Relaxed structures from a DFT study of interstitial H in amorphous In-Ga-Zn oxide (In:Ga:Zn = 5:1:6)

They can include metastable forms and reference structures, such as a clean host or a free molecule. Learned potentials proposed many of the starting structures, and made any amorphous part.

A periodic cell (Ga6HIn30O90Zn36, charge +1), relaxed in r2SCAN:
163
Lattice="12.7285 0 0 0 12.7285 0 0 0 12.7285" pbc="T T T"
O 8.248 2.977 0.032
O 5.23 7.123 0.241
Zn 11.342 4.232 0.32
In 4.834 4.979 0.289
O 0.113 5.439 0.308
Ga 12.451 7.308 0.346
O 11.762 2.316 0.394
O 8.357 5.881 0.391
In 7.028 10.45 0.457
Zn 4.002 1.171 0.901
O 2.786 5.546 1.106
Zn 9.208 7.455 1.055
O 12.115 10.027 1.098
O 3.352 8.971 1.176
O 2.128 1.115 1.325
O 9.022 10.501 1.303
In 10.789 11.659 1.435
O 9.754 0.809 1.504
Zn 1.32 11.978 1.507
O 5.767 1.39 1.725
In 8.272 4.308 1.802
Zn 5.179 8.377 1.777
O 10.352 3.998 2.01
O 6.034 4.556 2.044
O 0.479 7.648 2.035
In 7.75 0.665 2.068
O 12.39 0.113 2.296
In 1.064 5.511 2.276
O 6.324 9.817 2.293
Zn 1.865 8.975 2.425
In 11.307 2.031 2.488
H 11.217 4.989 2.735
O 9.99 7.995 2.752
O 0.332 3.347 2.901
Zn 11.788 8.988 2.855
Zn 8.851 9.677 3.027
O 7.876 2.627 3.059
O 1.507 10.81 3.065
O 11.754 5.71 3.24
In 1.878 1.989 3.251
O 5.169 7.199 3.334
In 5.684 2.79 3.379
Ga 6.251 5.764 3.47
O 8.086 5.754 3.47
O 3.597 3.062 3.58
O 10.671 10.839 3.626
O 7.859 12.115 3.625
O 4.551 12.058 3.891
Zn 12.691 11.921 4.028
O 1.673 5.638 4.248
In 9.93 6.386 4.221
In 6.333 10.787 4.237
O 2.458 8.511 4.313
O 10.505 1.448 4.389
Zn 9.183 2.917 4.503
In 3.033 10.842 4.498
Zn 9.544 12.483 4.453
O 1.546 0.426 4.581
Ga 4.155 7.866 4.706
O 5.482 4.658 4.768
O 8.152 9.562 4.814
In 12.587 4.377 4.863
O 12.419 8.873 4.88
Zn 0.962 7.367 5.009
O 6.037 1.69 5.093
O 10.526 4.395 5.141
In 3.224 4.497 5.094
O 4.801 9.526 5.102
Zn 4.797 0.337 5.526
O 1.409 3.094 5.493
In 10.486 9.908 5.596
O 9.988 7.678 5.874
O 12.195 11.561 5.889
O 3.989 6.584 6.011
O 8.25 3.456 6.107
Ga 1.598 1.357 6.173
Zn 8.074 8.287 6.259
O 5.997 11.611 6.304
O 9.55 11.778 6.326
O 0.153 6.007 6.375
Ga 6.989 2.236 6.529
In 0.681 10.051 6.582
O 2.62 10.993 6.591
O 3.395 1.1 6.751
In 5.748 5.255 6.754
Zn 10.005 3.699 6.938
O 7.367 6.637 7.049
Zn 4.831 10.249 7.046
In 11.178 0.288 7.168
O 3.188 4.341 7.215
In 11.437 7.178 7.371
O 0.425 1.059 7.534
O 5.841 3.276 7.533
Zn 3.061 7.593 7.461
O 11.389 9.335 7.549
In 7.74 11.584 7.483
Zn 1.373 5.052 7.605
O 1.328 8.464 7.63
O 7.605 0.926 7.668
Zn 4.003 2.605 7.778
O 7.744 9.504 7.753
O 10.384 2.089 7.942
O 10.306 5.373 7.969
O 4.565 8.642 8.014
Zn 3.174 12.265 8.071
Zn 6.214 7.663 8.372
Zn 8.406 5.689 8.456
O 0.424 3.874 8.841
O 5.548 5.798 8.762
O 2.153 6.433 8.858
O 10.962 11.906 8.941
O 4.614 11.312 9.008
In 8.648 1.837 9.194
Ga 11.205 10.124 9.238
In 0.883 1.951 9.434
O 8.121 3.869 9.357
In 3.705 5.245 9.437
O 2.595 0.738 9.472
O 11.938 6.97 9.508
O 4.18 3.24 9.613
Zn 6.144 3.649 9.617
In 11.546 4.851 9.585
Zn 7.964 9.554 9.717
In 1.197 8.149 9.785
O 7.635 11.542 9.835
Zn 4.682 9.469 9.888
O 6.401 8.467 10.128
O 9.846 9.304 10.2
O 0.049 9.899 10.191
O 8.611 6.513 10.253
O 6.598 1.595 10.372
In 5.695 12.305 10.527
Zn 10.29 7.414 10.576
Zn 11.347 12.666 10.676
O 9.709 1.133 10.809
O 3.107 8.882 10.819
O 0.333 0.64 11.012
Zn 3.534 2.212 11.064
Zn 2.205 12.468 11.074
O 10.575 4.329 11.273
In 8.493 4.623 11.347
Zn 8.721 12.223 11.335
O 1.703 2.949 11.405
O 6.335 4.913 11.405
O 3.343 5.622 11.404
In 6.902 7.092 11.627
O 4.09 0.416 11.771
O 5.381 10.586 11.853
O 1.005 7.953 11.958
O 10.46 11.498 11.984
Zn 0.329 9.991 12.12
Zn 1.848 4.649 12.235
Zn 9.896 9.612 12.282
In 6.42 2 12.4
In 3.086 7.446 12.432
Zn 3.571 10.297 12.41
O 10.773 7.721 12.489
O 8.036 8.648 12.535
O 1.856 11.226 12.49
Zn 0.77 1.745 12.64
Zn 9.925 1.883 12.55
O 4.536 2.943 12.659
O 7.33 12.61 12.722

A periodic cell (Ga6HIn30O90Zn36, charge +1), relaxed in HSE06:
163
Lattice="12.7285 0 0 0 12.7285 0 0 0 12.7285" pbc="T T T"
O 8.237 2.983 0.026
O 7.335 12.61 0.026
O 5.232 7.113 0.235
Zn 11.334 4.233 0.323
In 4.848 4.978 0.281
O 0.112 5.437 0.322
Ga 12.457 7.302 0.343
O 11.75 2.317 0.397
O 8.365 5.869 0.397
In 7.028 10.455 0.47
Zn 4.004 1.176 0.879
Zn 9.212 7.452 1.048
O 2.785 5.535 1.104
O 12.116 10.033 1.099
O 3.346 8.95 1.164
O 2.126 1.12 1.322
O 9.022 10.489 1.311
In 10.778 11.652 1.429
O 9.746 0.8 1.502
Zn 1.32 11.977 1.517
O 5.765 1.397 1.729
In 8.272 4.303 1.799
Zn 5.174 8.366 1.776
O 10.342 3.983 2.014
O 6.028 4.556 2.047
O 0.477 7.65 2.031
In 7.748 0.674 2.082
O 12.371 0.094 2.285
In 1.068 5.521 2.27
O 6.283 9.841 2.277
Zn 1.866 8.982 2.421
In 11.307 2.019 2.478
H 11.221 4.983 2.737
O 9.989 7.977 2.757
Zn 11.775 8.987 2.85
O 0.332 3.347 2.911
O 7.86 2.634 3.049
Zn 8.875 9.671 3.046
O 1.533 10.821 3.086
In 1.883 2.009 3.219
O 11.748 5.705 3.232
O 5.201 7.205 3.344
In 5.676 2.795 3.375
O 8.092 5.737 3.473
Ga 6.258 5.755 3.474
O 3.589 3.063 3.601
O 10.658 10.81 3.643
O 7.847 12.129 3.631
O 4.546 12.032 3.904
Zn 12.716 11.945 4.039
O 1.673 5.643 4.232
In 9.926 6.378 4.218
In 6.337 10.783 4.229
O 2.486 8.51 4.299
O 10.493 1.444 4.353
Zn 9.19 2.92 4.482
In 3.063 10.789 4.503
Zn 9.545 12.47 4.456
O 1.486 0.515 4.572
Ga 4.177 7.86 4.706
O 5.471 4.673 4.774
O 8.12 9.555 4.804
In 12.586 4.395 4.851
O 12.442 8.88 4.893
Zn 0.975 7.371 5
O 6.015 1.715 5.097
O 10.541 4.405 5.143
In 3.211 4.505 5.092
O 4.817 9.516 5.112
Zn 4.797 0.337 5.516
O 1.391 3.166 5.56
In 10.515 9.909 5.61
O 9.991 7.676 5.863
O 12.202 11.551 5.899
O 3.983 6.594 6.01
O 8.275 3.423 6.098
Ga 1.584 1.409 6.171
Zn 8.073 8.294 6.268
O 6.007 11.615 6.298
O 9.565 11.769 6.334
O 0.158 6.022 6.374
Ga 6.991 2.24 6.523
In 0.691 10.045 6.582
O 2.604 11.004 6.561
O 3.38 1.117 6.74
In 5.718 5.266 6.759
Zn 10.017 3.677 6.931
O 7.351 6.631 7.062
Zn 4.861 10.249 7.055
In 11.192 0.266 7.189
O 3.212 4.36 7.202
In 11.425 7.159 7.361
O 0.418 1.079 7.529
O 5.86 3.293 7.527
Zn 3.072 7.599 7.477
O 11.395 9.309 7.549
In 7.745 11.594 7.465
Zn 1.369 5.027 7.599
O 7.597 0.927 7.67
O 1.361 8.505 7.663
O 7.751 9.529 7.746
Zn 4.021 2.621 7.758
O 10.372 2.055 7.934
O 10.308 5.356 7.97
O 4.58 8.645 8.02
Zn 3.165 12.278 8.053
Zn 6.208 7.645 8.395
Zn 8.408 5.674 8.459
O 5.521 5.792 8.761
O 0.415 3.867 8.861
O 2.149 6.425 8.857
O 11 11.879 8.942
O 4.599 11.32 9.007
In 8.643 1.833 9.188
Ga 11.213 10.098 9.238
In 0.88 1.945 9.431
O 8.122 3.853 9.375
In 3.692 5.243 9.443
O 2.577 0.739 9.464
O 11.925 6.957 9.492
O 4.182 3.25 9.6
Zn 6.143 3.666 9.617
In 11.543 4.854 9.584
Zn 7.958 9.568 9.705
In 1.195 8.139 9.785
O 7.623 11.549 9.835
Zn 4.679 9.468 9.886
O 6.407 8.465 10.137
O 9.843 9.3 10.195
O 0.043 9.866 10.203
O 8.608 6.505 10.256
O 6.589 1.572 10.389
In 5.684 12.3 10.516
Zn 10.286 7.414 10.579
Zn 11.333 12.658 10.678
O 9.697 1.135 10.801
O 3.112 8.869 10.826
O 0.32 0.65 11.001
Zn 3.545 2.221 11.053
Zn 2.199 12.478 11.076
O 10.573 4.356 11.27
Zn 8.701 12.237 11.337
O 1.712 2.946 11.409
In 8.492 4.628 11.351
O 6.344 4.939 11.406
O 3.347 5.619 11.405
In 6.907 7.099 11.632
O 4.085 0.421 11.757
O 5.391 10.607 11.859
O 1.013 7.93 11.953
O 10.441 11.501 11.99
Zn 0.352 9.981 12.127
Zn 1.854 4.646 12.24
Zn 9.889 9.613 12.277
In 6.43 1.982 12.405
In 3.094 7.435 12.425
Zn 3.578 10.284 12.412
O 10.782 7.723 12.491
O 8.027 8.649 12.545
O 1.864 11.228 12.495
Zn 0.755 1.754 12.626
Zn 9.909 1.876 12.554
O 4.566 2.947 12.646

A periodic cell (Ga6HIn30O90Zn36, charge -1), relaxed in r2SCAN:
163
Lattice="12.7285 0 0 0 12.7285 0 0 0 12.7285" pbc="T T T"
O 8.226 2.985 0.032
O 7.317 12.618 0.025
O 5.198 7.076 0.249
In 4.883 4.907 0.287
Ga 12.428 7.352 0.328
O 0.096 5.509 0.353
O 8.295 5.884 0.376
In 7.01 10.442 0.446
O 11.765 2.384 0.451
Zn 11.308 4.317 0.459
Zn 3.992 1.116 0.852
Zn 9.177 7.456 1.003
O 12.189 10.217 1.073
O 2.093 1.016 1.189
O 3.415 9.146 1.204
H 2.562 6.599 1.34
O 9.006 10.481 1.261
In 10.728 11.698 1.442
O 9.709 0.856 1.519
O 2.303 4.025 1.518
Zn 1.192 11.936 1.456
O 5.724 1.384 1.752
In 8.236 4.316 1.816
Zn 5.166 8.354 1.788
O 0.381 7.816 1.994
In 7.712 0.679 2.108
O 10.281 4.059 2.078
O 5.977 4.545 2.089
O 12.306 0.144 2.3
In 1.059 5.554 2.322
O 6.37 9.76 2.288
Zn 1.848 9.036 2.369
In 11.256 2.074 2.57
O 9.987 7.966 2.674
Zn 11.751 9.082 2.824
In 1.936 2.315 2.859
Zn 8.808 9.615 2.996
O 7.837 2.634 3.084
O 1.505 10.892 3.079
O 0.139 3.323 3.166
O 5.114 7.154 3.323
In 5.667 2.773 3.444
Ga 6.251 5.764 3.532
O 8.078 5.777 3.457
O 10.556 10.729 3.573
O 7.843 12.066 3.602
O 12.125 6.095 3.708
O 3.636 2.847 3.912
O 4.587 12.019 3.877
In 10.057 6.291 4.062
Zn 0.125 12.166 4.056
O 1.95 5.749 4.186
O 2.408 8.558 4.262
In 6.338 10.735 4.252
O 1.477 0.841 4.408
In 3.089 10.751 4.42
Zn 9.533 12.406 4.431
O 10.431 1.387 4.45
Zn 9.152 2.907 4.528
Ga 4.058 7.819 4.672
O 5.52 4.657 4.837
Zn 0.754 7.281 4.782
O 8.104 9.49 4.8
O 12.412 8.938 4.886
In 12.549 4.43 4.951
O 6.105 1.618 5.114
O 10.478 4.369 5.126
In 3.251 4.507 5.132
O 4.793 9.463 5.076
Zn 4.75 0.352 5.483
In 10.481 9.842 5.554
O 9.985 7.61 5.805
O 12.238 11.593 5.811
O 1.385 3.414 5.901
Ga 1.611 1.562 6.067
O 4.01 6.633 6.053
O 8.269 3.404 6.168
Zn 8.085 8.187 6.233
O 5.978 11.581 6.301
O 9.563 11.705 6.298
O 0.228 6.042 6.454
In 0.705 10.019 6.488
O 2.629 11.021 6.493
Ga 6.997 2.198 6.566
O 3.38 1.155 6.72
Zn 10.029 3.689 6.947
In 5.604 5.239 6.878
Zn 4.775 10.234 7.016
In 11.2 0.286 7.076
O 7.312 6.585 7.093
O 3.407 4.413 7.258
In 11.42 7.14 7.329
O 0.451 1.078 7.428
In 7.749 11.527 7.441
Zn 3.046 7.558 7.494
O 11.398 9.307 7.503
O 5.881 3.231 7.607
Zn 1.459 4.941 7.569
O 7.638 0.867 7.674
O 1.419 8.581 7.714
O 7.768 9.448 7.731
Zn 4.014 2.612 7.811
O 10.42 2.064 7.938
O 10.313 5.346 8.002
O 4.556 8.649 8.025
Zn 3.111 12.283 7.981
Zn 8.399 5.65 8.449
Zn 6.199 7.667 8.367
O 0.418 3.877 8.849
O 5.485 5.831 8.893
O 2.164 6.403 8.926
O 10.922 11.909 8.865
O 4.543 11.311 8.974
In 8.675 1.825 9.169
Ga 11.193 10.127 9.166
O 2.559 0.715 9.422
In 0.83 1.92 9.362
O 8.134 3.848 9.388
O 11.918 6.998 9.495
Zn 6.143 3.618 9.649
In 11.586 4.884 9.631
O 4.162 3.258 9.657
In 3.677 5.269 9.681
Zn 7.95 9.541 9.7
In 1.177 8.167 9.779
O 7.62 11.525 9.824
Zn 4.655 9.465 9.873
O 6.386 8.475 10.125
O 0.024 9.946 10.141
O 8.594 6.508 10.246
O 9.838 9.319 10.156
O 6.602 1.565 10.349
In 5.669 12.295 10.446
Zn 10.269 7.431 10.547
Zn 11.274 12.639 10.617
O 9.686 1.161 10.832
O 3.128 8.826 10.841
O 0.259 0.6 10.94
Zn 3.498 2.154 11.044
Zn 2.153 12.443 11.001
O 1.658 2.846 11.285
O 10.605 4.394 11.338
Zn 8.671 12.251 11.332
In 8.511 4.626 11.355
O 6.32 4.9 11.399
In 6.866 7.083 11.608
O 4.089 0.37 11.72
O 3.219 5.512 11.712
O 5.398 10.601 11.815
O 0.946 8.034 11.924
O 10.399 11.52 11.965
Zn 0.278 10.042 12.059
Zn 9.855 9.638 12.236
In 6.441 1.934 12.391
Zn 1.763 4.372 12.429
Zn 3.592 10.381 12.404
O 1.845 11.224 12.418
In 3.019 7.521 12.509
O 10.749 7.78 12.457
O 8.005 8.645 12.492
Zn 0.695 1.691 12.566
Zn 9.948 1.933 12.572
O 4.579 2.882 12.604

A periodic cell (Ga6HIn30O90Zn36, charge -1), relaxed in HSE06:
163
Lattice="12.7285 0 0 0 12.7285 0 0 0 12.7285" pbc="T T T"
O 8.213 2.994 0.019
O 7.314 12.626 0.042
O 5.221 7.077 0.236
In 4.949 4.921 0.252
Ga 12.434 7.345 0.322
O 11.752 2.371 0.446
Zn 11.311 4.309 0.447
O 0.097 5.506 0.361
O 8.281 5.869 0.374
In 7.025 10.442 0.447
Zn 4.004 1.156 0.84
Zn 9.175 7.44 0.996
O 11.946 10.044 0.96
O 2.109 1.074 1.203
O 3.415 9.124 1.191
H 2.573 6.59 1.325
O 8.986 10.499 1.292
In 10.714 11.695 1.434
O 9.7 0.848 1.516
O 2.251 4.03 1.547
Zn 1.297 12.019 1.502
O 5.73 1.399 1.753
In 8.239 4.309 1.812
Zn 5.169 8.35 1.784
O 0.39 7.806 1.991
In 7.71 0.682 2.118
O 10.268 4.023 2.055
O 5.978 4.554 2.082
O 12.309 0.088 2.265
In 1.044 5.571 2.322
O 6.333 9.791 2.267
Zn 1.868 9.008 2.375
In 11.25 2.052 2.548
O 9.959 7.942 2.687
Zn 11.706 9.039 2.793
In 1.92 2.345 2.882
Zn 8.814 9.614 3.018
O 7.82 2.639 3.074
O 1.511 10.877 3.059
O 0.105 3.291 3.183
O 5.145 7.168 3.333
In 5.663 2.784 3.436
Ga 6.261 5.761 3.526
O 8.086 5.757 3.458
O 10.562 10.709 3.598
O 7.818 12.092 3.622
O 12.109 6.091 3.705
O 3.634 2.871 3.897
O 4.564 11.998 3.885
In 10.046 6.293 4.084
Zn 0.12 12.151 4.054
O 1.932 5.741 4.183
In 6.325 10.736 4.238
O 2.433 8.556 4.254
O 1.454 0.849 4.401
O 10.417 1.377 4.4
In 3.082 10.729 4.425
Zn 9.522 12.392 4.443
Zn 9.158 2.904 4.509
Ga 4.081 7.825 4.675
O 5.511 4.675 4.832
Zn 0.747 7.271 4.789
O 8.054 9.49 4.789
In 12.54 4.43 4.936
O 12.438 8.938 4.91
O 6.074 1.649 5.118
O 10.482 4.378 5.126
In 3.243 4.514 5.118
O 4.792 9.47 5.084
Zn 4.752 0.348 5.474
In 10.531 9.852 5.573
O 9.989 7.63 5.808
O 12.251 11.579 5.83
O 1.369 3.415 5.883
Ga 1.598 1.566 6.061
O 4.009 6.646 6.051
O 8.284 3.376 6.156
Zn 8.086 8.214 6.243
O 5.984 11.584 6.298
O 9.578 11.696 6.312
O 0.211 6.04 6.457
In 0.718 10.006 6.508
O 2.615 11.023 6.481
Ga 6.992 2.205 6.559
O 3.366 1.159 6.713
Zn 10.034 3.675 6.939
In 5.59 5.257 6.866
Zn 4.782 10.24 7.016
In 11.22 0.259 7.106
O 7.306 6.59 7.098
O 3.394 4.419 7.223
In 11.408 7.13 7.328
O 0.447 1.092 7.431
In 7.748 11.536 7.428
Zn 3.069 7.561 7.518
O 11.413 9.291 7.52
O 5.887 3.257 7.591
Zn 1.445 4.931 7.568
O 7.623 0.872 7.675
O 1.449 8.599 7.744
O 7.795 9.476 7.742
Zn 4.02 2.633 7.778
O 10.409 2.032 7.916
O 10.312 5.335 7.999
O 4.575 8.66 8.034
Zn 3.11 12.295 7.981
Zn 8.397 5.64 8.448
Zn 6.205 7.664 8.389
O 0.405 3.869 8.863
O 5.452 5.842 8.867
O 2.17 6.397 8.938
O 10.966 11.891 8.879
O 4.536 11.323 8.983
In 8.679 1.824 9.15
Ga 11.213 10.11 9.186
O 2.546 0.716 9.427
In 0.841 1.923 9.364
O 8.135 3.831 9.391
O 11.911 6.986 9.483
O 4.157 3.271 9.632
Zn 6.143 3.605 9.638
In 11.579 4.886 9.625
In 3.679 5.27 9.686
Zn 7.975 9.565 9.71
In 1.176 8.158 9.783
O 7.606 11.539 9.823
Zn 4.666 9.469 9.879
O 6.408 8.484 10.135
O 8.595 6.5 10.242
O 9.861 9.328 10.188
O 0.042 9.927 10.155
O 6.576 1.554 10.36
Zn 10.263 7.436 10.55
In 5.658 12.295 10.451
Zn 11.266 12.651 10.63
O 9.67 1.174 10.815
O 0.257 0.623 10.937
O 3.138 8.834 10.859
Zn 3.516 2.169 11.03
Zn 2.142 12.462 11.026
O 1.676 2.861 11.29
O 10.599 4.395 11.321
In 8.512 4.628 11.348
Zn 8.654 12.264 11.328
O 6.338 4.93 11.364
In 6.896 7.104 11.612
O 4.069 0.378 11.722
O 3.255 5.51 11.714
O 5.406 10.624 11.826
O 0.96 8.014 11.92
O 10.372 11.555 11.972
Zn 0.312 10.025 12.083
Zn 9.969 9.634 12.316
In 6.455 1.921 12.393
Zn 1.793 4.385 12.446
Zn 3.592 10.366 12.406
In 3.036 7.508 12.503
O 10.746 7.699 12.455
O 8.025 8.653 12.505
O 1.833 11.236 12.463
Zn 0.692 1.727 12.556
Zn 9.927 1.927 12.57
O 4.615 2.904 12.587

A periodic cell (Ga6HIn30O90Zn36, charge +1), relaxed in r2SCAN:
163
Lattice="12.7285 0 0 0 12.7285 0 0 0 12.7285" pbc="T T T"
O 8.314 2.965 0.076
O 4.247 3.119 0.083
Zn 11.518 4.078 0.247
O 5.271 7.091 0.211
Ga 12.505 8.47 0.294
O 11.742 2.139 0.4
O 8.423 5.857 0.36
O 0.353 5.047 0.486
In 7.057 10.338 0.482
O 12.52 10.332 0.55
In 4.609 5.094 0.613
Zn 3.972 1.257 0.939
Zn 9.333 7.43 0.977
O 3.431 9.03 1.247
O 2.103 0.973 1.322
O 9.114 10.353 1.3
In 10.831 11.496 1.375
Zn 1.326 11.774 1.387
O 9.756 0.67 1.494
O 5.832 1.534 1.541
O 2.939 6.117 1.495
In 8.27 4.319 1.792
Zn 5.21 8.276 1.802
In 7.715 0.659 1.861
O 10.423 4.008 1.979
O 0.376 7.974 2
O 6.039 4.548 2.11
In 0.994 5.876 2.234
O 6.435 9.679 2.326
O 12.372 12.652 2.279
In 11.288 1.802 2.522
H 10.981 4.649 2.503
Zn 2.012 8.935 2.554
O 9.922 7.821 2.774
O 7.946 2.587 3.003
Zn 8.83 9.498 3.004
O 0.166 3.002 3.061
O 1.543 10.76 3.065
In 1.835 1.826 3.235
Zn 11.736 8.572 3.289
In 5.747 2.719 3.354
O 11.901 5.824 3.4
O 5.328 7.213 3.443
O 3.636 2.822 3.485
O 10.907 10.432 3.531
O 7.77 12.102 3.464
O 8.113 5.59 3.55
Ga 6.287 5.698 3.599
O 4.636 12.172 3.847
Zn 12.621 11.672 3.965
O 1.734 5.426 4.175
In 9.982 6.227 4.25
In 6.309 10.764 4.183
O 2.412 8.261 4.324
O 10.434 1.329 4.46
Zn 9.171 2.897 4.505
In 2.992 11.155 4.489
Zn 9.19 12.629 4.53
O 1.623 0.257 4.624
Ga 4.151 7.851 4.698
In 12.638 4.289 4.777
O 5.419 4.584 4.814
O 8.161 9.579 4.816
O 4.655 9.609 4.943
In 3.219 4.241 4.987
O 6.174 1.666 5.075
O 10.567 4.27 5.107
Zn 1.075 7.112 5.126
O 12.466 8.591 5.157
Zn 4.898 0.371 5.544
O 1.461 2.956 5.491
In 10.402 9.912 5.596
O 9.941 7.61 5.843
O 12.161 11.455 5.853
O 8.298 3.444 6.134
O 4.093 6.743 6.144
Ga 1.643 1.255 6.195
Zn 8.059 8.218 6.231
O 5.923 11.556 6.349
O 9.465 11.784 6.263
O 0.235 5.845 6.441
Ga 7 2.284 6.559
In 0.681 9.97 6.605
O 2.649 10.97 6.613
O 3.468 1.082 6.74
In 5.533 5.265 6.838
Zn 10.059 3.683 6.941
Zn 4.69 10.158 6.869
In 11.15 0.28 7.043
O 3.316 4.327 7.091
O 7.277 6.607 7.052
In 11.512 7.174 7.257
O 0.425 0.928 7.517
O 11.324 9.315 7.49
In 7.695 11.556 7.506
O 5.834 3.271 7.574
Zn 1.52 4.96 7.65
Zn 3.084 7.624 7.568
O 7.571 0.91 7.661
O 1.339 8.439 7.728
O 7.709 9.464 7.713
O 10.401 2.049 7.932
Zn 3.966 2.597 7.877
O 10.329 5.381 7.921
O 4.557 8.775 8.111
Zn 3.264 12.27 8.054
Zn 6.191 7.709 8.349
Zn 8.426 5.713 8.412
O 0.476 3.791 8.841
O 10.807 11.892 8.816
O 5.576 5.825 8.891
O 2.223 6.38 8.92
Ga 11.133 10.122 9.139
In 8.626 1.86 9.156
O 8.181 3.902 9.326
O 2.681 0.908 9.374
In 0.828 1.818 9.441
O 11.942 6.978 9.442
In 11.613 4.864 9.506
O 4.331 11.474 9.505
Zn 6.191 3.695 9.567
O 4.188 3.341 9.668
In 3.788 5.362 9.713
Zn 7.922 9.494 9.676
O 7.619 11.509 9.781
In 1.167 8.116 9.86
Zn 4.701 9.518 10.001
O 0.024 9.928 10.008
O 9.803 9.266 10.092
O 6.391 8.417 10.152
O 8.647 6.487 10.272
O 6.689 1.684 10.442
Zn 11.185 0.03 10.482
Zn 10.357 7.408 10.576
O 9.645 1.159 10.791
Zn 2.937 12.351 10.807
In 5.892 12.376 10.769
O 3.115 8.798 10.874
O 0.253 0.356 10.963
Zn 3.473 2.303 11.076
O 10.694 4.33 11.24
O 1.573 2.733 11.342
In 8.611 4.582 11.328
Zn 8.732 12.187 11.283
O 6.372 4.653 11.513
Zn 0.372 11.059 11.491
O 3.208 5.535 11.643
In 6.929 7.013 11.633
O 4.335 0.666 11.806
O 0.948 7.655 11.915
O 5.415 10.542 11.895
O 10.452 11.485 11.896
Zn 1.679 4.481 12.069
Zn 9.752 9.646 12.104
In 6.251 2.539 12.308
O 2.135 11.432 12.292
In 2.971 7.466 12.538
O 10.817 7.972 12.462
O 8.039 8.589 12.503
Zn 3.618 10.23 12.454
Zn 0.74 1.483 12.607
Zn 9.908 1.796 12.568
O 7.355 12.396 12.656

A periodic cell (Ga6HIn30O90Zn36, charge +1), relaxed in HSE06:
163
Lattice="12.7285 0 0 0 12.7285 0 0 0 12.7285" pbc="T T T"
O 8.31 2.987 0.07
O 4.262 3.132 0.067
O 5.283 7.079 0.205
Zn 11.517 4.093 0.251
Ga 12.504 8.472 0.29
O 11.73 2.147 0.401
O 8.412 5.864 0.36
O 0.374 5.018 0.518
In 7.059 10.347 0.498
O 12.501 10.331 0.536
In 4.619 5.099 0.603
Zn 3.967 1.277 0.925
Zn 9.333 7.433 0.984
O 3.409 9.004 1.231
O 2.093 0.977 1.331
O 9.126 10.35 1.321
In 10.814 11.512 1.325
Zn 1.32 11.773 1.398
O 9.741 0.675 1.471
O 5.839 1.549 1.532
O 2.938 6.097 1.471
In 8.263 4.328 1.786
Zn 5.192 8.271 1.797
In 7.71 0.665 1.871
O 10.412 4.028 1.976
O 0.374 7.977 1.994
O 6.033 4.556 2.109
In 1.001 5.892 2.234
O 6.356 9.725 2.299
O 12.338 12.618 2.273
In 11.284 1.782 2.503
H 10.971 4.658 2.497
Zn 2.012 8.938 2.564
O 9.93 7.802 2.784
O 7.93 2.601 2.986
Zn 8.915 9.519 3.045
O 0.15 2.964 3.075
O 1.551 10.761 3.083
In 1.833 1.829 3.234
In 5.744 2.728 3.339
Zn 11.742 8.54 3.316
O 11.914 5.84 3.415
O 5.345 7.223 3.448
O 3.634 2.814 3.476
O 8.114 5.587 3.548
O 7.755 12.121 3.473
Ga 6.287 5.701 3.595
O 10.889 10.4 3.593
O 4.639 12.181 3.858
Zn 12.6 11.646 3.968
O 1.732 5.394 4.156
In 6.302 10.759 4.162
In 9.982 6.215 4.25
O 2.422 8.201 4.297
O 10.41 1.332 4.402
Zn 9.173 2.902 4.483
In 2.991 11.197 4.49
Zn 9.201 12.607 4.534
O 1.621 0.273 4.62
Ga 4.16 7.857 4.694
In 12.639 4.282 4.756
O 5.4 4.608 4.809
O 8.14 9.581 4.811
O 4.635 9.624 4.924
In 3.214 4.223 4.967
O 6.147 1.715 5.079
O 10.582 4.274 5.102
Zn 1.077 7.085 5.117
O 12.493 8.584 5.174
O 1.456 2.958 5.487
Zn 4.924 0.375 5.551
In 10.414 9.907 5.641
O 9.948 7.601 5.838
O 12.181 11.441 5.878
O 8.318 3.43 6.123
Ga 1.641 1.262 6.193
O 4.122 6.786 6.162
Zn 8.06 8.224 6.236
O 5.934 11.555 6.343
O 9.483 11.783 6.275
O 0.233 5.843 6.442
Ga 7.004 2.304 6.553
In 0.699 9.95 6.602
O 2.647 10.979 6.597
O 3.464 1.086 6.744
In 5.517 5.285 6.829
Zn 4.683 10.159 6.844
Zn 10.074 3.66 6.931
In 11.171 0.249 7.081
O 3.312 4.339 7.054
O 7.273 6.611 7.069
In 11.499 7.145 7.253
O 0.427 0.945 7.519
O 11.334 9.281 7.499
In 7.692 11.57 7.495
O 5.85 3.304 7.564
Zn 3.111 7.641 7.598
O 7.558 0.921 7.656
Zn 1.513 4.953 7.653
O 7.753 9.495 7.704
Zn 3.985 2.625 7.841
O 1.382 8.483 7.769
O 10.386 2.012 7.92
O 10.333 5.359 7.926
O 4.585 8.802 8.119
Zn 3.26 12.282 8.061
Zn 8.429 5.698 8.415
Zn 6.184 7.696 8.37
O 10.837 11.857 8.824
O 0.461 3.78 8.854
O 5.546 5.824 8.88
O 2.226 6.375 8.918
In 8.616 1.856 9.149
Ga 11.145 10.089 9.147
O 8.187 3.888 9.337
O 2.663 0.899 9.389
In 0.833 1.815 9.449
O 11.939 6.961 9.432
In 11.611 4.859 9.51
O 4.33 11.484 9.513
O 4.182 3.348 9.644
Zn 6.189 3.715 9.565
In 3.778 5.357 9.716
Zn 7.926 9.511 9.66
O 7.604 11.523 9.775
In 1.169 8.108 9.866
Zn 4.708 9.522 10.009
O 0.019 9.901 10.034
O 9.805 9.252 10.093
O 6.41 8.416 10.158
O 8.64 6.479 10.279
Zn 11.166 0.014 10.487
O 6.686 1.67 10.46
Zn 10.356 7.399 10.579
O 9.636 1.164 10.779
Zn 2.948 12.345 10.816
In 5.884 12.372 10.778
O 3.121 8.782 10.881
O 0.233 0.364 10.959
Zn 3.483 2.3 11.052
O 10.689 4.363 11.243
O 1.584 2.731 11.344
In 8.605 4.59 11.328
Zn 8.703 12.211 11.281
O 6.38 4.645 11.503
Zn 0.39 11.059 11.488
O 3.216 5.536 11.636
In 6.944 7.033 11.645
O 4.333 0.671 11.805
O 0.947 7.654 11.914
O 5.421 10.549 11.898
O 10.416 11.481 11.888
Zn 1.708 4.467 12.103
Zn 9.753 9.633 12.101
In 6.258 2.548 12.303
O 2.139 11.428 12.302
In 2.964 7.453 12.533
O 10.819 7.966 12.467
O 8.036 8.607 12.519
Zn 3.622 10.214 12.456
Zn 0.73 1.497 12.599
Zn 9.895 1.812 12.557
O 7.352 12.387 12.679
